Relaxed crystal structures

MgTi(BO3)2 (R-3), relaxed in HSE06:
{"group": "R-3", "cell": {"a": 4.64, "c": 14.634}, "sites": [["Ti", "3a", 0, 0, 0], ["Mg", "3b", 0, 0, 0.5], ["B", "6c", 0, 0, 0.2545], ["O", "18f", -0.019, 0.286, 0.254]]}
